Relaxed crystal structures

CuAl3O2N2 (P-3m1), relaxed in r2SCAN+rVV10:
{"group": "P-3m1", "cell": {"a": 2.843, "c": 10.295}, "sites": [["Cu", "1a", 0, 0, 0], ["O", "2c", 0, 0, 0.1807], ["Al", "2d", "1/3", "2/3", 0.2734], ["N", "2d", "1/3", "2/3", 0.6131], ["Al", "1b", 0, 0, 0.5]]}

Li3CuO2F2 (C2/m), relaxed in r2SCAN+rVV10:
{"group": "C2/m", "cell": {"a": 5.322, "b": 2.721, "c": 9.417, "beta": 93.01}, "sites": [["Cu", "2a", 0, 0, 0], ["O", "4i", 0.4606, 0, 0.1273], ["Li", "4i", 0.7763, 0, 0.2571], ["F", "4i", 0.1457, 0, 0.3794], ["Li", "2d", 0, 0.5, 0.5]]}

K3CuO2F2 (Immm), relaxed in r2SCAN+rVV10:
{"group": "Immm", "cell": {"a": 3.96, "b": 5.339, "c": 25.864}, "sites": [["Cu", "2a", 0, 0, 0], ["Cu", "2d", 0.5, 0, 0.5], ["O", "8l", 0, 0.25, 0.0475], ["K", "4j", 0.5, 0, 0.0949], ["K", "4j", 0.5, 0, 0.3621], ["K", "4j", 0.5, 0, 0.2268], ["F", "4i", 0, 0, 0.1632], ["F", "4i", 0, 0, 0.2967]]}

Rb3CuO2F2 (Immm), relaxed in r2SCAN+rVV10:
{"group": "Immm", "cell": {"a": 4.281, "b": 5.411, "c": 26.964}, "sites": [["Cu", "2a", 0, 0, 0], ["Cu", "2d", 0.5, 0, 0.5], ["O", "8l", 0, 0.2497, 0.0451], ["Rb", "4j", 0.5, 0, 0.0933], ["Rb", "4j", 0.5, 0, 0.3627], ["Rb", "4j", 0.5, 0, 0.2278], ["F", "4i", 0, 0, 0.1644], ["F", "4i", 0, 0, 0.2991]]}

Rb3CuO2F2 (Immm), relaxed in HSEsol:
{"group": "Immm", "cell": {"a": 4.269, "b": 5.374, "c": 27.103}, "sites": [["Cu", "2a", 0, 0, 0], ["Cu", "2d", 0.5, 0, 0.5], ["O", "8l", 0, 0.2498, 0.0442], ["Rb", "4j", 0.5, 0, 0.0913], ["Rb", "4j", 0.5, 0, 0.3625], ["Rb", "4j", 0.5, 0, 0.2254], ["F", "4i", 0, 0, 0.1624], ["F", "4i", 0, 0, 0.2981]]}

K3CuO2F2 (Cmcm), relaxed in r2SCAN+rVV10:
{"group": "Cmcm", "cell": {"a": 3.961, "b": 25.856, "c": 5.34}, "sites": [["Cu", "4c", 0, 0.9994, 0.25], ["O", "8f", 0, 0.0475, 1.0011], ["K", "4c", 0, 0.5945, 0.25], ["K", "4c", 0, 0.7267, 0.25], ["K", "4c", 0, 0.862, 0.25], ["F", "4c", 0, 0.1632, 0.25], ["F", "4c", 0, 0.2967, 0.25]]}

Rb3CuO2F2 (Cmcm), relaxed in r2SCAN+rVV10:
{"group": "Cmcm", "cell": {"a": 4.283, "b": 26.929, "c": 5.412}, "sites": [["Cu", "4c", 0, 0.9993, 0.25], ["O", "8f", 0, 0.0452, 0.0017], ["Rb", "4c", 0, 0.593, 0.25], ["Rb", "4c", 0, 0.7279, 0.25], ["Rb", "4c", 0, 0.8627, 0.25], ["F", "4c", 0, 0.1644, 0.25], ["F", "4c", 0, 0.299, 0.25]]}

Rb3CuO2F2 (Pmma), relaxed in r2SCAN+rVV10:
{"group": "Pmma", "cell": {"a": 5.41, "b": 5.377, "c": 11.829}, "sites": [["Cu", "2e", 0.25, 0, 0.9965], ["O", "4i", 0.0065, 0, 0.1029], ["Rb", "2e", 0.25, 0, 0.3553], ["F", "2e", 0.25, 0, 0.5876], ["Rb", "2f", 0.25, 0.5, 0.1438], ["F", "2f", 0.25, 0.5, 0.3657], ["Rb", "2f", 0.25, 0.5, 0.6043]]}
